Relaxed crystal structures

LaRh2GeP (P4/nmm), relaxed in r2SCAN:
{"group": "P4/nmm", "origin": 2, "cell": {"a": 4.172, "c": 10.098}, "sites": [["La", "2c", 0.25, 0.25, 0.2497], ["Rh", "2a", 0.75, 0.25, 0], ["Rh", "2c", 0.25, 0.25, 0.6379], ["Ge", "2b", 0.75, 0.25, 0.5], ["P", "2c", 0.25, 0.25, 0.8693]]}

Ca2Rh3P (P4132), relaxed in r2SCAN:
{"group": "P4_132", "cell": {"a": 7.361}, "sites": [["Ca", "8c", 0.017, 0.017, 0.017], ["Rh", "12d", 0.125, 0.1585, 0.4085], ["P", "4a", 0.375, 0.375, 0.375]]}

Mg2Rh3P (P4132), relaxed in r2SCAN:
{"group": "P4_132", "cell": {"a": 7.095}, "sites": [["Mg", "8c", 0.0431, 0.0431, 0.0431], ["Rh", "12d", 0.125, 0.1801, 0.4301], ["P", "4a", 0.375, 0.375, 0.375]]}
